Relaxed structures from a DFT study of one Sb atom on free-standing pristine monolayer 1T-HfS2

They can include metastable forms and reference structures, such as a clean host or a free molecule. Learned potentials proposed many of the starting structures, and made any amorphous part.

A slab (16 Hf, 32 S and 1 Sb atoms, net moment 1 μB), relaxed in r2SCAN+rVV10:
49
Lattice="14.5334 0 0 -7.2667 12.5863 0 0 0 17" pbc="T T F"
S 11.752 2.638 6.183
S -0.89 5.748 6.214
S 9.96 5.756 6.247
S -2.714 8.909 6.188
S 0.935 8.91 6.215
S -0.913 12.095 6.248
S 2.683 12.103 6.183
S 0.925 2.577 6.31
S 4.539 2.627 6.285
S 8.125 2.651 6.282
S 2.747 5.756 6.291
S 6.352 5.769 6.284
S 4.589 8.924 6.31
S 8.16 8.972 6.321
S -4.597 12.046 6.321
S 6.425 12.023 6.333
Hf 13.507 1.608 7.584
Hf -4.518 7.857 7.645
Hf -0.9 7.861 7.636
Hf -2.706 10.997 7.645
Hf 4.452 11.098 7.585
Hf 2.808 1.581 7.698
Hf 6.362 1.567 7.749
Hf 9.938 1.604 7.69
Hf -2.728 4.746 7.659
Hf 0.897 4.713 7.699
Hf 8.182 4.719 7.749
Hf 6.392 7.79 7.697
Hf 2.725 7.879 7.699
Hf 0.884 11.002 7.66
Hf 4.52 4.732 7.781
Hf -6.277 10.966 7.889
S 8.18 0.505 9.145
S 11.774 0.544 9.095
S -0.939 3.665 9.094
S 10.011 3.676 9.145
S -2.698 6.815 9.101
S 0.904 6.82 9.112
S -4.382 9.872 9.147
S -0.893 9.942 9.101
S 2.715 9.993 9.095
S 4.541 0.493 9.163
S 0.78 0.632 9.234
S 2.711 3.651 9.176
S 6.363 3.668 9.176
S 4.552 6.839 9.175
S 8.202 6.834 9.163
S 6.201 10.021 9.235
Sb 7.535 11.382 10.817

A slab (16 Hf, 32 S and 1 Sb atoms, net moment 1 μB), relaxed in r2SCAN+rVV10:
49
Lattice="14.5334 0 0 -7.2667 12.5863 0 0 0 17" pbc="T T F"
S 0.887 2.642 6.09
S 4.517 2.643 6.115
S 11.787 2.643 6.124
S 8.156 2.656 6.134
S -0.926 5.803 6.08
S 2.709 5.806 6.088
S 6.358 5.764 6.087
S 9.96 5.806 6.123
S -2.757 8.955 6.089
S 0.894 8.951 6.088
S 4.559 8.971 6.137
S -0.941 12.097 6.114
S 2.683 12.131 6.088
S 8.155 9.071 6.287
S -4.677 12.029 6.269
S 6.445 12.034 6.288
Hf -0.927 1.609 7.55
Hf 2.698 1.584 7.542
Hf 0.89 4.743 7.522
Hf 4.488 4.73 7.544
Hf -2.723 4.766 7.52
Hf 6.36 7.796 7.473
Hf -4.559 7.9 7.549
Hf -0.936 7.906 7.521
Hf 2.701 7.897 7.546
Hf 0.852 11.029 7.545
Hf -2.768 11.053 7.541
Hf 4.443 11.116 7.475
Hf 6.324 1.598 7.568
Hf 9.962 1.626 7.585
Hf 8.167 4.735 7.585
Hf 8.153 11.045 8.018
S 8.151 0.549 8.988
S 11.777 0.547 9.008
S 4.529 0.562 9.007
S -0.927 3.734 8.975
S 2.696 3.725 8.981
S 6.328 3.705 8.988
S 9.99 3.715 8.999
S -2.719 6.838 8.975
S 4.514 6.826 8.96
S 8.14 6.847 9.007
S 0.888 6.851 8.955
S -0.916 9.979 8.98
S 2.679 10.003 8.961
S 0.89 0.761 9.106
S -4.385 9.897 9.105
S 6.09 9.854 9.084
Sb 7.462 10.645 10.92

A slab (16 Hf, 32 S and 1 Sb atoms, net moment 1 μB), relaxed in r2SCAN+rVV10:
49
Lattice="14.5334 0 0 -7.2667 12.5863 0 0 0 17" pbc="T T F"
S -0.911 5.803 6.186
S 2.75 5.769 6.245
S 9.963 5.769 6.246
S 4.555 8.88 6.181
S 8.158 8.881 6.181
S -2.737 8.963 6.213
S 0.916 8.963 6.212
S 0.865 2.602 6.321
S 4.542 2.638 6.284
S 8.17 2.638 6.284
S 11.848 2.603 6.322
S 6.356 5.732 6.28
S -4.575 12.12 6.309
S -0.91 12.108 6.29
S 2.754 12.121 6.308
S 6.357 12.163 6.333
Hf -2.724 4.767 7.643
Hf 0.903 4.767 7.642
Hf -0.91 7.897 7.634
Hf 4.569 10.915 7.583
Hf 8.144 10.915 7.584
Hf 2.771 1.662 7.697
Hf 9.941 1.662 7.697
Hf 4.537 4.747 7.747
Hf 8.176 4.747 7.747
Hf 6.356 7.826 7.688
Hf -4.523 7.873 7.658
Hf 2.702 7.873 7.657
Hf -2.738 11.028 7.697
Hf 0.918 11.028 7.697
Hf 6.356 1.569 7.78
Hf -0.911 1.692 7.892
S -0.91 3.88 9.146
S -2.715 6.864 9.099
S 0.895 6.864 9.099
S 4.526 6.853 9.143
S 8.187 6.853 9.143
S 6.356 9.945 9.094
S -4.564 9.962 9.093
S -0.91 9.981 9.109
S 2.743 9.962 9.093
S 0.934 0.38 9.235
S 11.779 0.38 9.233
S 4.516 0.543 9.175
S 8.197 0.543 9.175
S 2.695 3.709 9.161
S 6.356 3.698 9.175
S 10.017 3.708 9.162
Sb 13.623 0.852 10.819

A slab (16 Hf, 32 S and 1 Sb atoms, net moment 1 μB), relaxed in r2SCAN+rVV10:
49
Lattice="14.5334 0 0 -7.2667 12.5863 0 0 0 17" pbc="T T F"
S 0.906 2.621 5.897
S 8.173 2.635 5.946
S 4.595 2.655 5.863
S 11.751 2.655 5.863
S -0.923 5.77 5.924
S 2.735 5.77 5.924
S 6.367 5.764 5.946
S 9.979 5.763 5.946
S -2.733 8.905 5.924
S 0.906 8.916 5.912
S 4.545 8.905 5.925
S 8.173 8.853 5.864
S -4.546 12.063 5.898
S -0.904 12.073 5.924
S 2.716 12.073 5.925
S 6.358 12.063 5.899
Hf 2.819 1.63 7.236
Hf 13.526 1.63 7.236
Hf 8.173 10.901 7.237
Hf 0.906 4.723 7.336
Hf -2.725 11.012 7.336
Hf 4.537 11.013 7.336
Hf 6.378 1.572 7.381
Hf 9.968 1.572 7.382
Hf -2.736 4.74 7.381
Hf 4.549 4.741 7.381
Hf 8.173 4.721 7.4
Hf -4.531 7.85 7.381
Hf 6.343 7.849 7.382
Hf -0.907 7.869 7.356
Hf 2.719 7.87 7.356
Hf 0.906 11.009 7.356
S 0.906 0.525 8.705
S 4.508 0.535 8.77
S 8.173 0.518 8.83
S 11.837 0.535 8.771
S -0.904 3.641 8.771
S 2.716 3.64 8.77
S 6.348 3.667 8.821
S 9.998 3.667 8.821
S -2.721 6.822 8.83
S 0.906 6.806 8.791
S 4.533 6.822 8.83
S 8.173 6.828 8.822
S -4.567 9.986 8.771
S -0.921 9.971 8.791
S 2.733 9.971 8.791
S 6.38 9.986 8.771
Sb 0.915 0.542 11.137

A slab (16 Hf, 32 S and 1 Sb atoms, net moment 1 μB), relaxed in r2SCAN+rVV10:
49
Lattice="14.5334 0 0 -7.2667 12.5863 0 0 0 17" pbc="T T F"
Sb 2.688 0.775 6.08
S 0.699 2.729 7.894
S 4.682 2.728 7.894
S -4.574 11.779 7.915
S 8.166 2.643 8.024
S 11.751 2.643 8.025
S -0.964 5.776 8.019
S 2.691 5.782 7.992
S 6.348 5.776 8.019
S 9.959 5.774 8.045
S -2.74 8.901 8.04
S 0.869 8.912 8.012
S 4.514 8.912 8.013
S 8.124 8.901 8.04
S -0.946 12.051 7.992
S 2.692 12.087 8.001
S 6.329 12.051 7.992
Hf 2.69 1.574 8.982
Hf 6.325 1.581 9.45
Hf 2.692 7.854 9.432
Hf 0.897 11.02 9.413
Hf 4.486 11.019 9.416
Hf 9.958 1.604 9.48
Hf 13.59 1.58 9.451
Hf 0.892 4.708 9.457
Hf 4.492 4.707 9.456
Hf 8.131 4.72 9.477
Hf 11.785 4.72 9.478
Hf -0.938 7.831 9.456
Hf 6.322 7.831 9.457
Hf 9.958 7.866 9.455
Hf -2.658 10.985 9.527
Hf 8.042 10.985 9.525
S 0.981 0.591 10.714
S 4.403 0.591 10.713
S 2.692 3.543 10.73
S 8.132 0.521 10.876
S 11.784 0.522 10.877
S -0.93 3.669 10.911
S 6.314 3.668 10.91
S 9.958 3.679 10.92
S -2.759 6.828 10.913
S 0.883 6.813 10.885
S 4.5 6.811 10.885
S 8.143 6.827 10.912
S -4.574 10.013 10.863
S -0.899 9.968 10.913
S 2.691 9.97 10.866
S 6.283 9.967 10.913

A slab (16 Hf, 32 S and 1 Sb atoms, net moment 1 μB), relaxed in r2SCAN+rVV10:
49
Lattice="14.5334 0 0 -7.2667 12.5863 0 0 0 17" pbc="T T F"
S 4.566 2.62 6.086
S 8.19 2.586 6.114
S -0.906 5.717 6.089
S 2.728 5.719 6.122
S 6.359 5.731 6.133
S 9.998 5.718 6.114
S 8.156 8.839 6.087
S -2.728 8.88 6.087
S 0.907 8.877 6.079
S 4.554 8.883 6.123
S -4.579 12.046 6.139
S -0.913 12.025 6.087
S 2.739 12.03 6.088
S 0.804 2.523 6.286
S 11.925 2.517 6.269
S 6.359 12.146 6.287
Hf 6.397 1.518 7.543
Hf 10.016 1.54 7.542
Hf 2.806 1.606 7.474
Hf 0.908 4.684 7.549
Hf 11.816 4.658 7.543
Hf -0.908 7.817 7.522
Hf 2.704 7.841 7.52
Hf 10.026 7.805 7.544
Hf 8.153 10.87 7.475
Hf -2.719 10.972 7.545
Hf 0.918 10.981 7.519
Hf 4.553 4.702 7.584
Hf 8.191 4.673 7.567
Hf 6.346 7.809 7.584
Hf 4.539 10.974 7.551
Hf 13.63 1.532 8.016
S 4.569 0.493 8.96
S 8.163 0.468 8.98
S 2.739 3.623 9.007
S 6.364 3.624 8.987
S 9.986 3.637 9.007
S -2.714 6.8 8.98
S 0.909 6.808 8.975
S 4.525 6.789 8.999
S 8.186 6.78 8.987
S -4.533 9.901 8.96
S -0.907 9.926 8.954
S 2.7 9.913 8.975
S 6.374 9.921 9.008
S 1.159 0.343 9.086
S 11.634 0.386 9.106
S -0.907 3.836 9.105
Sb -0.211 1.133 10.921

A slab (16 Hf and 32 S atoms), relaxed in r2SCAN+rVV10:
48
Lattice="14.5334 0 0 -7.2667 12.5863 0 0 0 17" pbc="T T F"
S 0.883 2.653 7.065
S 4.517 2.653 7.064
S 8.15 2.653 7.064
S 11.784 2.653 7.064
S -0.933 5.799 7.064
S 2.7 5.799 7.064
S 6.333 5.799 7.064
S 9.967 5.799 7.064
S -2.75 8.946 7.064
S 0.883 8.946 7.064
S 4.516 8.946 7.063
S 8.15 8.946 7.063
S -4.567 12.093 7.064
S -0.933 12.092 7.064
S 2.7 12.092 7.064
S 6.333 12.092 7.064
Hf 2.699 1.603 8.501
Hf 6.333 1.604 8.5
Hf 9.966 1.604 8.5
Hf 13.6 1.604 8.501
Hf 4.516 4.749 8.5
Hf 0.883 4.75 8.501
Hf 8.15 4.75 8.5
Hf 11.783 4.751 8.5
Hf -0.933 7.897 8.5
Hf 2.7 7.897 8.499
Hf 6.333 7.896 8.499
Hf 9.966 7.897 8.5
Hf -2.751 11.044 8.5
Hf 0.882 11.044 8.501
Hf 4.516 11.043 8.501
Hf 8.148 11.043 8.5
S 0.883 0.555 9.937
S 4.517 0.555 9.937
S 8.15 0.555 9.937
S 11.783 0.555 9.937
S -0.933 3.702 9.937
S 2.7 3.702 9.937
S 6.334 3.701 9.936
S 9.967 3.702 9.936
S -2.75 6.848 9.936
S 0.884 6.848 9.936
S 4.517 6.848 9.936
S 8.15 6.848 9.936
S -4.567 9.994 9.936
S -0.933 9.995 9.936
S 2.7 9.994 9.936
S 6.333 9.994 9.936
